Relaxed point defects in ZnInGeAs3 (Cm)

Each is one defect in a periodic cell, named by the atoms that it adds and removes. Nearby atoms may have rearranged, and its site needn't be the most stable one. Unless it was free, the lattice is the bulk crystal's, which may come from another functional.

One interstitial Zn atom (As24Ge8In8Zn9, charge +2), relaxed in HSE06:
49
Lattice="2.4732 8.1638 -5.2507 2.4732 -8.1638 -5.2507 -11.0573 0 -5.2352" pbc="T T T"
As -3.063 -2.043 -12.62
As -3.014 2.001 -12.638
Ge -5.456 -2.074 -12.415
Ge -5.387 1.943 -12.376
As -6.113 -4.105 -11.128
As -6.142 -0.063 -11.114
As -6.102 4.059 -11.143
Zn -8.487 -4.105 -10.575
Zn -1.792 -2.067 -10.506
Zn -1.799 2.015 -10.503
Zn -8.569 4.059 -10.484
As -9.05 -6.196 -9.257
As -2.263 -4.099 -9.294
As -9.056 -2.014 -9.258
As -2.256 -0.023 -9.307
As -9.045 2.013 -9.28
As -2.301 4.062 -9.331
As -9.047 6.105 -9.282
In 1.912 -2.096 -8.877
In 1.784 1.919 -8.875
In -4.822 -4.11 -8.831
In -4.81 -0.025 -8.845
In -4.838 4.052 -8.734
As 1.226 -4.105 -7.384
As -5.488 -2.06 -7.389
As 1.199 -0.086 -7.386
As -5.535 1.982 -7.371
As 1.193 4.063 -7.397
Ge -1.17 -4.102 -7.17
Ge -1.201 -0.024 -7.168
Ge -7.927 2.025 -7.161
Ge -1.255 4.061 -7.185
Ge -7.862 -1.99 -7.128
As -1.895 -6.136 -5.926
As -1.897 -2.067 -5.926
As -8.618 0.014 -5.864
As -1.875 2.022 -5.905
As -1.874 6.104 -5.905
Zn 2.519 0.056 -5.348
Zn -4.266 2.033 -5.256
Zn -4.275 -2.051 -5.25
As -4.735 -0.013 -4.056
In -0.688 -1.958 -3.626
In -7.288 -0.034 -3.593
In -0.56 2.055 -3.628
Zn 1.223 -4.109 -2.929
As -1.276 0.044 -2.138
Ge -3.673 -0.017 -1.92
Zn 0.042 -0.1 -0.099

One interstitial Zn atom (As24Ge8In8Zn9, charge +1, atomic moments summing to 0.6 μB), relaxed in HSE06:
49
Lattice="2.4732 8.1638 -5.2507 2.4732 -8.1638 -5.2507 -11.0573 0 -5.2352" pbc="T T T"
As -3.068 -2.063 -12.629
As -3.026 2.01 -12.629
Ge -5.462 -2.096 -12.415
Ge -5.411 1.928 -12.36
As -6.122 -4.104 -11.126
As -6.135 -0.094 -11.12
As -6.112 4.05 -11.14
Zn -8.505 -4.102 -10.579
Zn -8.516 0.075 -10.565
Zn -1.806 -2.062 -10.507
Zn -1.791 2.019 -10.504
Zn -8.54 4.06 -10.491
As -9.025 -6.207 -9.28
As -2.269 -4.104 -9.301
As -9.021 -1.993 -9.293
As -2.267 -0.019 -9.304
As -9.071 2.032 -9.282
As -2.275 4.054 -9.306
As -9.055 6.094 -9.28
In 1.901 -2.069 -8.877
In 1.828 1.941 -8.875
In -4.831 -4.107 -8.828
In -4.826 -0.024 -8.836
In -4.818 4.057 -8.791
As 1.223 -4.101 -7.402
As -5.497 -2.059 -7.384
As 1.205 -0.06 -7.377
As -5.549 2.007 -7.389
As 1.219 4.07 -7.401
Ge -1.173 -4.103 -7.175
Ge -1.2 -0.023 -7.167
Ge -7.943 2.044 -7.17
Ge -1.23 4.05 -7.154
Ge -7.885 -1.974 -7.114
As -1.883 -6.14 -5.922
As -1.889 -2.068 -5.921
As -8.615 0.051 -5.868
As -1.908 2.001 -5.896
As -1.894 6.112 -5.899
Zn -10.998 -0.105 -5.318
Zn -4.3 2.013 -5.26
Zn -4.272 -2.068 -5.25
As -4.754 -0.03 -4.051
In -0.637 -1.973 -3.631
In -7.312 -0.026 -3.579
In -0.587 2.033 -3.628
Zn 1.258 -4.1 -2.921
As -1.27 0.018 -2.13
Ge -3.674 -0.028 -1.921

One interstitial Zn atom (As24Ge8In8Zn9), relaxed in HSE06:
49
Lattice="2.4732 8.1638 -5.2507 2.4732 -8.1638 -5.2507 -11.0573 0 -5.2352" pbc="T T T"
As -3.06 -2 -12.642
As -3.065 2.047 -12.554
Ge -5.467 -1.962 -12.442
Ge -5.546 2.037 -12.341
As -6.129 -4.05 -11.15
As -6.193 0.012 -11.114
As -6.181 4.071 -11.113
Zn -1.803 -2.026 -10.523
Zn -8.582 -0.012 -10.47
Zn -8.568 4.09 -10.47
Zn -1.804 2.033 -10.407
Zn -6.755 -6.13 -9.683
As -2.225 -4.09 -9.322
As -9.051 -2.104 -9.342
As -2.322 -0.028 -9.269
As -9.048 2.04 -9.266
As -2.317 4.088 -9.259
As -9.044 6.17 -9.324
In -4.768 -4.064 -8.825
In 1.931 -2.02 -8.837
In -4.895 -0.011 -8.825
In 1.688 2.043 -8.767
In -4.886 4.091 -8.821
As 1.227 -4.089 -7.416
As -5.555 -2.078 -7.387
As -5.555 2.038 -7.373
As 1.171 -0.038 -7.333
As 1.184 4.132 -7.336
Ge -1.17 -4.085 -7.168
Ge -7.963 -2.129 -7.207
Ge -1.223 -0.036 -7.146
Ge -7.952 2.039 -7.127
Ge -1.21 4.114 -7.137
As -1.9 -6.126 -5.912
As -1.902 -2.071 -5.875
As -8.598 -0.035 -5.899
As -1.875 2.039 -5.901
As -1.879 6.155 -5.861
Zn 2.476 -4.14 -5.3
Zn -4.302 -2.071 -5.266
Zn -4.253 2.032 -5.281
As -4.694 -0.002 -4.058
As 1.795 -6.128 -3.988
In -0.553 -2.057 -3.61
In -7.24 -0.006 -3.573
In -0.567 2.049 -3.63
As -1.23 0.007 -2.172
Ge -3.63 -0.002 -1.91
Zn -0.004 0.041 -0.048

Zn in place of one Ge atom (As24Ge7In8Zn9, atomic moments summing to 1.2 μB), relaxed in r2SCAN+rVV10:
48
Lattice="2.4732 8.1638 -5.2507 2.4732 -8.1638 -5.2507 -11.0573 0 -5.2352" pbc="T T T"
As -3.083 -2.043 -12.58
As -3.069 2.013 -12.58
Ge -5.503 -2.042 -12.398
Ge -5.489 2.04 -12.393
As -6.197 -4.088 -11.12
As -6.195 0 -11.114
As -6.197 4.087 -11.118
Zn -1.791 -2.071 -10.475
Zn -1.773 2.069 -10.478
As -9.077 -6.122 -9.276
As -2.297 -4.104 -9.267
As -9.075 -2.043 -9.293
As -2.269 0.004 -9.299
As -9.053 2.048 -9.294
As -2.298 4.101 -9.277
As -9.082 6.145 -9.284
In 1.849 -2.063 -8.871
In -4.877 -4.116 -8.826
In -4.852 -0.009 -8.828
In 1.857 2.071 -8.847
In -4.876 4.088 -8.822
As -5.552 -2.06 -7.364
As 1.213 -0.007 -7.382
As 1.202 -4.088 -7.35
As -5.541 2.031 -7.343
As 1.197 4.089 -7.334
Ge -7.971 -2.037 -7.152
Ge -1.218 -4.066 -7.101
Ge -1.202 0.004 -7.133
Ge -7.963 2.033 -7.148
Ge -1.225 4.085 -7.106
As -1.887 -6.089 -5.894
As -1.914 -2.015 -5.863
As -8.667 0 -5.868
As -1.898 2.028 -5.856
As -1.91 6.112 -5.913
Zn 2.474 -4.088 -5.256
Zn 2.467 0.002 -5.269
Zn -4.317 -2.007 -5.242
Zn -4.288 2.018 -5.223
Zn 2.47 4.108 -5.245
As -4.764 -0.009 -4.017
In -7.312 -0.017 -3.586
In -0.602 -2.01 -3.549
In -0.577 2.004 -3.541
As -1.275 -0.002 -2.076
Zn -3.688 0.025 -1.849
Zn 0.01 0.017 -0.023

Zn in place of one Ge atom (As24Ge7In8Zn9, charge -1, atomic moments summing to 0.6 μB), loosely relaxed in HSE06:
48
Lattice="2.4732 8.1638 -5.2507 2.4732 -8.1638 -5.2507 -11.0573 0 -5.2352" pbc="T T T"
As -3.09 -2.035 -12.591
As -3.081 2.004 -12.597
Ge -5.498 -2.046 -12.396
Ge -5.489 2.03 -12.389
As -6.181 -4.095 -11.118
As -6.179 -0.005 -11.103
As -6.175 4.088 -11.117
Zn -1.777 -2.084 -10.464
Zn -1.771 2.085 -10.473
Zn -8.582 4.11 -10.483
As -9.085 -6.132 -9.254
As -2.308 -4.117 -9.252
As -9.079 -2.049 -9.288
As -2.273 0.007 -9.289
As -9.052 2.052 -9.291
As -2.305 4.124 -9.263
As -9.088 6.143 -9.265
In -4.875 -4.127 -8.823
In 1.842 -2.078 -8.841
In -4.846 -0.008 -8.821
In 1.849 2.088 -8.828
In -4.873 4.1 -8.82
As 1.193 -4.101 -7.351
As -5.577 -2.068 -7.402
As 1.202 0 -7.391
As -5.567 2.042 -7.384
As 1.185 4.111 -7.343
Ge -7.98 -2.039 -7.157
Ge -7.973 2.028 -7.152
Ge -1.219 -4.078 -7.1
Ge -1.204 0.009 -7.134
Ge -1.229 4.097 -7.104
As -1.868 -6.077 -5.862
As -1.892 -2.016 -5.866
As -8.648 -0.004 -5.858
As -1.878 2.04 -5.861
As -1.882 6.102 -5.871
Zn 2.473 -4.104 -5.25
Zn -4.321 -1.992 -5.277
Zn 2.466 -0.004 -5.27
Zn -4.291 2.011 -5.259
As -4.746 0.002 -4.03
In -0.601 -2.003 -3.555
In -7.28 -0.021 -3.579
In -0.574 2.007 -3.55
As -1.282 0.009 -2.109
Zn -3.73 0.016 -1.843
Zn -0.004 0.01 -0.03

Zn in place of one Ge atom (As24Ge7In8Zn9, charge -2), loosely relaxed in HSE06:
48
Lattice="2.4732 8.1638 -5.2507 2.4732 -8.1638 -5.2507 -11.0573 0 -5.2352" pbc="T T T"
As -3.087 -2.014 -12.607
As -3.085 2.002 -12.608
Ge -5.489 -2.039 -12.408
Ge -5.488 2.034 -12.408
As -6.167 -4.1 -11.134
As -6.177 -0.001 -11.111
As -6.172 4.098 -11.137
Zn -8.576 -4.117 -10.499
Zn -1.771 -2.089 -10.476
Zn -1.769 2.091 -10.477
As -9.085 -6.148 -9.272
As -2.306 -4.113 -9.265
As -9.055 -2.059 -9.304
As -2.271 0.001 -9.299
As -9.052 2.057 -9.306
As -2.309 4.11 -9.262
As -9.087 6.146 -9.272
In 1.842 -2.09 -8.861
In 1.844 2.077 -8.862
In -4.871 -4.128 -8.828
In -4.842 -0.004 -8.829
In -4.875 4.12 -8.83
As 1.191 -4.113 -7.364
As -5.556 -2.066 -7.403
As 1.2 -0.007 -7.406
As -5.558 2.056 -7.406
As 1.186 4.097 -7.369
Ge -7.956 -2.029 -7.173
Ge -7.958 2.023 -7.173
Ge -1.224 -4.093 -7.107
Ge -1.206 -0.003 -7.14
Ge -1.228 4.09 -7.103
As -1.887 -6.099 -5.885
As -1.878 -2.031 -5.861
As -8.634 -0.002 -5.866
As -1.88 2.029 -5.863
As -1.89 6.099 -5.883
Zn -4.304 -2 -5.257
Zn 2.467 -0.002 -5.282
Zn -4.308 1.997 -5.26
Zn 2.476 4.115 -5.267
As -4.743 -0.001 -4.03
In -7.262 -0.006 -3.61
In -0.57 1.983 -3.553
In -0.571 -1.99 -3.547
As -1.287 -0.003 -2.111
Zn -3.691 0.002 -1.88
Zn 0.018 -0.001 -0.073

Zn in place of one Ge atom (As24Ge7In8Zn9, atomic moments summing to 1.2 μB), relaxed in HSE06:
48
Lattice="2.4732 8.1638 -5.2507 2.4732 -8.1638 -5.2507 -11.0573 0 -5.2352" pbc="T T T"
As -3.097 -2.046 -12.6
As -3.082 2.013 -12.605
Ge -5.506 -2.041 -12.397
Ge -5.489 2.038 -12.396
As -6.181 -4.088 -11.12
As -6.181 0.002 -11.11
As -6.179 4.083 -11.116
Zn -1.8 -2.065 -10.482
Zn -1.783 2.069 -10.488
Zn -8.584 4.105 -10.483
As -9.083 -6.119 -9.264
As -2.301 -4.099 -9.252
As -9.081 -2.044 -9.276
As -2.274 0.007 -9.288
As -9.056 2.049 -9.281
As -2.303 4.096 -9.261
As -9.086 6.141 -9.271
In 1.854 -2.057 -8.865
In -4.878 -4.115 -8.827
In -4.852 -0.01 -8.828
In 1.858 2.074 -8.84
In -4.875 4.085 -8.819
As 1.194 -4.084 -7.365
As -5.564 -2.06 -7.384
As 1.206 -0.004 -7.395
As -5.553 2.026 -7.355
As 1.188 4.089 -7.346
Ge -7.969 -2.04 -7.151
Ge -1.214 -4.047 -7.101
Ge -1.197 0.002 -7.139
Ge -7.965 2.031 -7.147
Ge -1.221 4.066 -7.108
As -1.873 -6.057 -5.884
As -1.898 -2.005 -5.856
As -8.652 -0.003 -5.868
As -1.897 6.085 -5.909
As -1.877 2.016 -5.85
Zn 2.474 -4.086 -5.258
Zn -4.318 -2.017 -5.25
Zn 2.466 0 -5.266
Zn -4.282 2.028 -5.225
As -4.781 -0.016 -4.018
In -7.324 -0.019 -3.585
In -0.602 -2.017 -3.547
In -0.574 2.011 -3.539
As -1.266 0 -2.093
Zn -3.693 0.033 -1.832
Zn 0.009 0.016 -0.017

One interstitial Ge atom (As24Ge9In8Zn8), loosely relaxed in r2SCAN+rVV10:
49
Lattice="2.4732 8.1638 -5.2507 2.4732 -8.1638 -5.2507 -11.0573 0 -5.2352" pbc="T T T"
As -3.203 2.024 -12.668
Ge -5.485 -2.049 -12.451
Ge -5.605 2.001 -12.46
As -6.237 -0.043 -11.155
As -6.134 -4.075 -11.128
As -6.256 4.033 -11.139
As 0.217 1.144 -10.706
Zn -1.778 -1.983 -10.624
Zn -8.503 -4.049 -10.504
Zn -2.351 1.838 -10.368
As -9.1 -6.096 -9.379
As -2.183 -3.996 -9.355
As -2.242 4.083 -9.355
As -9.03 6.156 -9.356
As -9.055 -2.061 -9.268
As -9.055 2.039 -9.319
As -2.511 -0.172 -9.179
In 1.93 -1.926 -8.915
In 1.879 2.046 -8.908
In -4.872 4.059 -8.894
In -4.776 -4.075 -8.833
In -5.063 -0.067 -8.765
As 1.387 -3.975 -7.415
As -5.546 2.06 -7.354
As 1.22 4.096 -7.442
As -5.542 6.112 -7.43
As -5.62 -2.122 -7.321
As 1.235 0.044 -7.335
Ge -0.989 -3.753 -7.2
Ge -1.177 0.136 -7.176
Ge -7.958 2.069 -7.18
Ge -1.175 4.045 -7.183
Ge -8.01 -2.085 -7.117
Ge -2.973 -4.86 -6.409
As -1.864 6.042 -5.965
As -1.805 -1.81 -5.923
As -8.644 0.021 -5.903
As -1.904 2.095 -5.905
Zn -4.204 -1.989 -5.332
Zn -11.014 0.031 -5.284
Zn 2.429 4.081 -5.3
Zn 2.453 -0.035 -5.232
Zn -4.275 2.074 -5.237
As -4.757 0.007 -4.08
In -0.568 -1.979 -3.606
In -7.333 0.003 -3.612
In -0.567 2.09 -3.621
As -1.238 0.057 -2.136
Ge -3.642 -0.105 -1.951

One interstitial Ge atom (As24Ge9In8Zn8, charge +3, atomic moments summing to 0.6 μB), relaxed in r2SCAN+rVV10:
49
Lattice="2.4732 8.1638 -5.2507 2.4732 -8.1638 -5.2507 -11.0573 0 -5.2352" pbc="T T T"
As -3.065 -2.01 -12.582
As -2.998 2.018 -12.615
Ge -5.465 -2.062 -12.393
Ge -5.376 1.919 -12.35
As -6.109 -4.091 -11.114
As -6.153 -0.071 -11.083
As -6.104 4.072 -11.126
Zn -8.462 -4.074 -10.598
Zn -8.519 0.141 -10.599
Zn -1.801 -2.056 -10.487
Zn -1.809 2.03 -10.491
Zn -8.586 4.099 -10.437
As -9.056 -6.187 -9.264
As -2.255 -4.092 -9.305
As -9.033 -1.965 -9.286
As -2.234 -0.009 -9.311
As -9.062 2.045 -9.272
As -2.301 4.07 -9.332
As -9.059 6.146 -9.263
In 1.893 -2.078 -8.87
In 1.729 1.911 -8.879
In -4.813 -4.092 -8.819
In -4.786 -0.008 -8.835
In -4.817 4.079 -8.667
As 1.224 -4.083 -7.357
As -5.458 -2.039 -7.365
As -5.542 1.988 -7.354
As 1.187 4.085 -7.369
As 1.191 -0.081 -7.35
Ge -1.177 -4.079 -7.167
Ge -1.213 -0.002 -7.151
Ge -7.936 2.046 -7.15
Ge -1.29 4.082 -7.164
Ge -7.831 -1.934 -7.112
As -1.928 -6.11 -5.94
As -1.934 -2.056 -5.931
As -1.906 2.04 -5.891
As -1.906 6.125 -5.894
As -8.623 0.049 -5.842
Zn -10.993 -0.114 -5.355
Zn -4.283 2.047 -5.258
Zn -4.287 -2.047 -5.229
As -4.722 0.001 -4.066
In -0.722 -1.908 -3.635
In -7.273 -0.017 -3.576
In -0.583 2.08 -3.622
Ge 1.225 -4.07 -2.877
As -1.281 0.076 -2.104
Ge -3.688 0.002 -1.909

One interstitial Ge atom (As24Ge9In8Zn8, charge +2), relaxed in HSE06:
49
Lattice="2.4732 8.1638 -5.2507 2.4732 -8.1638 -5.2507 -11.0573 0 -5.2352" pbc="T T T"
As -3.082 -2.04 -12.617
As -3.085 2.057 -12.636
Ge -5.485 -2.002 -12.455
Ge -5.501 2.054 -12.382
As -6.279 -4.087 -11.328
As -6.169 -0.005 -11.125
As -6.21 4.078 -11.128
Zn -1.788 -2.09 -10.527
Zn -8.563 -0.013 -10.524
Zn -1.846 1.87 -10.364
As -9.038 -6.13 -9.278
As -2.327 -4.079 -9.257
As -9.037 -2.026 -9.269
As -9.057 2.016 -9.323
As -9.052 6.151 -9.322
As -2.311 -0.129 -9.216
As -2.353 4.078 -9.244
In -5.005 -4.097 -9.116
In 1.924 -2.024 -8.863
In -4.871 -0.006 -8.837
In 1.936 2.031 -8.795
In -4.964 4.074 -8.837
As 1.31 -4.082 -7.403
As -5.562 -2.091 -7.395
As 1.208 -0.021 -7.383
As -5.553 2.019 -7.37
As 1.242 4.077 -7.375
Ge -1.068 -4.073 -7.174
Ge -7.957 1.994 -7.209
Ge -7.976 -2.065 -7.129
Ge -1.18 0.003 -7.115
Ge -1.138 4.081 -7.146
Ge -3.853 -4.093 -6.509
As -8.635 -0.004 -5.878
As -1.885 2.06 -5.896
As -1.877 6.103 -5.888
As -1.84 -6.116 -5.848
As -1.832 -2.039 -5.833
Zn -11.029 0.017 -5.268
Zn -4.27 2.088 -5.27
Zn 2.444 -4.076 -5.219
Zn 2.458 4.084 -5.234
Zn -4.306 -1.884 -5.126
As -4.779 0.114 -3.973
In -7.34 -0.019 -3.589
In -0.557 2.031 -3.621
In -0.539 -2.021 -3.522
As -1.261 0.032 -2.122
Ge -3.652 -0.006 -1.872

One interstitial Ge atom (As24Ge9In8Zn8, charge +1, atomic moments summing to 0.6 μB), relaxed in HSE06:
49
Lattice="2.4732 8.1638 -5.2507 2.4732 -8.1638 -5.2507 -11.0573 0 -5.2352" pbc="T T T"
As -3.041 -2.068 -12.606
As -3.01 2.01 -12.611
Ge -5.407 2.019 -12.359
Ge -5.431 -2.167 -12.349
Ge -7.953 1.979 -11.652
As -6.145 -4.176 -11.116
As -6.074 -0.14 -11.12
As -6.061 4.16 -11.114
Zn -8.536 -4.145 -10.487
Zn -1.775 -2.075 -10.503
Zn -1.808 2.003 -10.466
Zn -8.557 -0.22 -10.389
Zn -8.526 4.212 -10.405
As -2.278 -4.105 -9.297
As -2.253 -0.045 -9.282
As -2.246 4.047 -9.268
As -9.059 -6.152 -9.248
As -9.047 -2.171 -9.179
As -9.054 2.002 -9.237
As -9.042 6.171 -9.197
In 1.815 1.987 -9.016
In -4.843 -4.104 -8.816
In 1.918 -2.097 -8.832
In -4.812 -0.045 -8.816
In -4.812 4.071 -8.796
As 1.246 -4.131 -7.366
As -5.507 -2.06 -7.359
As 1.219 -0.039 -7.388
As -5.482 2.004 -7.375
As 1.233 4.012 -7.385
Ge -1.162 -4.101 -7.185
Ge -7.894 -1.972 -7.083
Ge -1.186 -0.053 -7.141
Ge -7.862 2.012 -7.126
Ge -1.175 4.038 -7.135
As -1.928 -6.171 -6.011
As -1.857 -2.094 -5.867
As -8.623 0.044 -5.864
As -1.883 1.996 -5.889
As -1.855 6.082 -5.871
Zn -4.249 -2.089 -5.253
Zn -11.012 0.002 -5.231
Zn -4.274 2.003 -5.225
As -4.75 -0.055 -4.049
In -0.558 -2.081 -3.575
In -7.313 -0.029 -3.574
In -0.619 1.993 -3.601
As -1.226 -0.046 -2.113
Ge -3.633 -0.073 -1.939

One interstitial Ge atom (As24Ge9In8Zn8), loosely relaxed in HSE06:
49
Lattice="2.4732 8.1638 -5.2507 2.4732 -8.1638 -5.2507 -11.0573 0 -5.2352" pbc="T T T"
As -3.195 2.034 -12.686
Ge -5.587 2.003 -12.456
Ge -5.486 -2.048 -12.443
As -6.137 -4.075 -11.129
As -6.222 -0.035 -11.149
As -6.227 4.036 -11.136
As 0.232 1.149 -10.709
Zn -1.782 -1.981 -10.621
Zn -8.52 -4.052 -10.505
Zn -2.339 1.83 -10.38
As -9.099 -6.104 -9.359
As -2.195 -3.996 -9.337
As -9.061 -2.056 -9.26
As -9.067 2.044 -9.3
As -2.248 4.07 -9.346
As -9.034 6.146 -9.337
As -2.503 -0.17 -9.161
In 1.932 -1.931 -8.913
In 1.885 2.033 -8.9
In -4.868 4.056 -8.884
In -4.784 -4.07 -8.837
In -5.052 -0.065 -8.766
As 1.211 4.091 -7.46
As 1.374 -3.98 -7.435
As 1.224 0.041 -7.358
As -5.554 2.055 -7.369
As -5.555 6.108 -7.445
As -5.626 -2.123 -7.341
Ge -0.987 -3.71 -7.209
Ge -1.174 0.147 -7.172
Ge -7.955 2.068 -7.177
Ge -1.178 4.05 -7.19
Ge -8.008 -2.081 -7.123
Ge -2.944 -4.853 -6.422
As -1.852 6.042 -5.955
As -1.807 -1.795 -5.92
As -8.633 0.02 -5.9
As -1.888 2.105 -5.903
Zn -4.218 -1.998 -5.328
Zn -11.019 0.022 -5.283
Zn 2.44 4.078 -5.303
Zn 2.449 -0.026 -5.238
Zn -4.274 2.069 -5.236
As -4.768 0.002 -4.065
In -0.57 -1.981 -3.609
In -7.34 0.001 -3.609
In -0.578 2.082 -3.617
As -1.256 0.045 -2.149
Ge -3.649 -0.115 -1.949

One interstitial Ge atom (As24Ge9In8Zn8, charge +4), relaxed in HSE06:
49
Lattice="2.4732 8.1638 -5.2507 2.4732 -8.1638 -5.2507 -11.0573 0 -5.2352" pbc="T T T"
As -3.07 -1.976 -12.587
As -2.997 2.013 -12.632
Ge -5.453 -2.053 -12.377
Ge -5.359 1.91 -12.366
As -6.131 4.076 -11.246
As -6.069 -4.091 -11.111
As -6.126 -0.064 -11.074
Zn -8.43 -4.075 -10.648
Zn -1.796 -2.066 -10.483
Zn -1.813 2.018 -10.491
Zn -8.636 4.097 -10.359
As -2.338 4.074 -9.362
As -2.259 -4.091 -9.28
As -2.222 -0.018 -9.298
As -9.11 -6.155 -9.213
As -9.09 -2.01 -9.238
As -9.056 2.009 -9.238
As -9.061 6.179 -9.228
In 1.895 -2.095 -8.883
In 1.684 1.88 -8.858
In -4.809 -4.091 -8.807
In -4.766 -0.013 -8.839
In -4.821 4.081 -8.572
As 1.216 -4.087 -7.374
As -5.458 -2.032 -7.382
As 1.172 -0.12 -7.359
As -5.541 1.96 -7.353
As 1.234 4.084 -7.356
Ge -1.171 -4.082 -7.162
Ge -1.307 4.084 -7.21
Ge -7.816 -1.921 -7.133
Ge -1.215 -0.015 -7.144
Ge -7.922 2.039 -7.136
As -1.921 -6.098 -5.933
As -1.928 -2.067 -5.93
As -1.87 2.05 -5.913
As -1.877 6.113 -5.913
As -8.595 0.045 -5.837
Zn 2.546 0.153 -5.406
Zn -4.293 -2.029 -5.23
Zn -4.263 2.059 -5.247
As -4.712 0.015 -4.051
In -0.772 -1.88 -3.619
In -7.254 -0.009 -3.585
In -0.574 2.093 -3.635
Ge 1.202 -4.073 -2.893
As -1.303 0.11 -2.119
Ge -3.693 0.014 -1.9
Zn 0.074 -0.132 -0.164

One interstitial Ge atom (As24Ge9In8Zn8, charge +3, atomic moments summing to 0.6 μB), relaxed in HSE06:
49
Lattice="2.4732 8.1638 -5.2507 2.4732 -8.1638 -5.2507 -11.0573 0 -5.2352" pbc="T T T"
As -3.073 -2.003 -12.597
As -3.01 2.022 -12.621
Ge -5.46 -2.064 -12.396
Ge -5.378 1.923 -12.358
As -6.093 -4.088 -11.109
As -6.125 -0.068 -11.083
As -6.083 4.074 -11.132
Zn -8.463 -4.077 -10.619
Zn -8.512 0.137 -10.612
Zn -1.803 -2.054 -10.488
Zn -1.806 2.031 -10.489
Zn -8.587 4.093 -10.431
As -2.266 -4.087 -9.287
As -9.055 -1.98 -9.267
As -2.245 -0.007 -9.302
As -9.066 2.033 -9.26
As -2.301 4.077 -9.322
As -9.064 6.148 -9.253
As -9.073 -6.179 -9.248
In 1.892 -2.079 -8.87
In 1.721 1.907 -8.873
In -4.819 -4.091 -8.812
In -4.789 -0.009 -8.824
In -4.815 4.079 -8.655
As 1.21 -4.084 -7.38
As -5.477 -2.039 -7.375
As 1.179 -0.089 -7.364
As -5.549 1.983 -7.361
As 1.196 4.084 -7.386
Ge -1.179 -4.083 -7.165
Ge -1.215 0.005 -7.158
Ge -7.934 2.052 -7.153
Ge -1.279 4.08 -7.166
Ge -7.842 -1.934 -7.117
As -1.91 -6.119 -5.938
As -1.912 -2.049 -5.933
As -1.894 2.043 -5.888
As -1.89 6.121 -5.893
As -8.594 0.054 -5.839
Zn -10.985 -0.117 -5.365
Zn -4.282 -2.041 -5.235
Zn -4.286 2.048 -5.248
As -4.733 0 -4.056
In -0.734 -1.907 -3.628
In -7.274 -0.01 -3.568
In -0.584 2.079 -3.619
Ge 1.233 -4.075 -2.869
As -1.292 0.081 -2.118
Ge -3.689 -0.006 -1.915
